Relaxed surfaces of CaYAl4 (F-43m)

Miller indices refer to the conventional cell with roughly a = 7.9 Å. A slab's termination, or an adsorbate's site, needn't be the most stable one. Unless it was free, the lattice is the bulk crystal's, which may come from another functional.

A (111) slab (8 Al, 2 Ca and 2 Y atoms), relaxed in r2SCAN with the first 6 atoms held:
12
Lattice="5.5925 0 0 -2.7963 4.8433 0 0 0 22.7189" pbc="T T F"
Al 0 1.606 6.507
Al -1.406 4.04 6.507
Al 1.406 4.04 6.507
Y 2.796 1.614 8.111
Al 0 3.229 8.678
Ca 0 0 9.253
Al 2.796 0.002 11.024
Al 1.4 2.421 11.024
Al 4.192 2.421 11.024
Y 0 0 12.588
Al 2.796 1.614 13.345
Ca 0 3.229 13.985

A (111) slab (8 Al, 2 Ca and 2 Y atoms), relaxed in r2SCAN with the first 6 atoms held:
12
Lattice="5.5925 0 0 -2.7963 4.8433 0 0 0 22.7189" pbc="T T F"
Ca 0 3.229 6.284
Al 2.796 1.614 6.922
Y 0 0 7.669
Al 2.796 0.004 9.253
Al 1.401 2.42 9.253
Al 4.191 2.42 9.253
Ca 0 0 10.957
Al 0 3.229 11.562
Y 2.796 1.614 12.363
Al 0 1.607 13.776
Al -1.404 4.04 13.776
Al 1.404 4.04 13.776

A (111) slab with Cl added as an adsorbate (24 Al, 6 Ca, 1 Cl and 6 Y atoms), relaxed in r2SCAN with the first 18 atoms held:
37
Lattice="0 9.6865 0 -8.3888 4.8433 0 0 0 22.7189" pbc="T T F"
Al 0 1.606 6.507
Al -6.998 4.04 6.507
Al -4.187 4.04 6.507
Al -1.406 4.04 6.507
Al -2.796 6.449 6.507
Al -6.983 8.884 6.507
Al -4.202 8.884 6.507
Al -1.39 8.884 6.507
Al -5.593 11.292 6.507
Y -2.796 1.614 8.111
Y -5.593 6.458 8.111
Y 0 6.458 8.111
Al -5.593 3.229 8.678
Al 0 3.229 8.678
Al -2.796 8.072 8.678
Ca 0 0 9.253
Ca -2.796 4.843 9.253
Ca -5.593 9.687 9.253
Al -4.211 2.433 10.991
Al -1.398 2.418 11.036
Al 0 4.839 11.016
Al -5.598 4.855 11.025
Al -6.99 7.261 11.036
Al -4.178 7.276 10.991
Al -1.386 7.267 11.024
Al -2.791 9.699 11.025
Al -7.003 12.111 11.024
Y -2.788 4.846 12.597
Y -5.601 9.69 12.597
Y 0 9.684 12.555
Al 0 6.352 13.315
Al -5.433 6.54 13.271
Al -2.956 11.383 13.271
Ca -5.66 3.288 13.999
Ca -2.729 8.131 13.999
Ca 0 3.082 14.08
Cl 0 0.395 15.202

A (111) slab with Cl added as an adsorbate (24 Al, 6 Ca, 1 Cl and 6 Y atoms), relaxed in r2SCAN with the first 18 atoms held:
37
Lattice="0 9.6865 0 -8.3888 4.8433 0 0 0 22.7189" pbc="T T F"
Al 0 1.606 6.507
Al -6.998 4.04 6.507
Al -4.187 4.04 6.507
Al -1.406 4.04 6.507
Al -2.796 6.449 6.507
Al -6.983 8.884 6.507
Al -4.202 8.884 6.507
Al -1.39 8.884 6.507
Al -5.593 11.292 6.507
Y -2.796 1.614 8.111
Y -5.593 6.458 8.111
Y 0 6.458 8.111
Al -5.593 3.229 8.678
Al 0 3.229 8.678
Al -2.796 8.072 8.678
Ca 0 0 9.253
Ca -2.796 4.843 9.253
Ca -5.593 9.687 9.253
Al -4.208 2.43 11.001
Al -1.405 2.415 11.028
Al 0 4.827 11.001
Al -5.595 4.852 11.028
Al -6.984 7.258 11.028
Al -4.18 7.273 11.001
Al -1.389 7.262 11.028
Al -2.794 9.696 11.028
Al -7 12.106 11.028
Y 0 0 12.519
Y -2.796 4.843 12.605
Y -5.593 9.687 12.605
Al -2.941 1.698 13.287
Al 0 6.29 13.287
Al -5.448 6.541 13.287
Ca 0 3.086 14.031
Ca -5.716 3.3 14.031
Ca -2.673 8.143 14.031
Cl 0 0 15.18
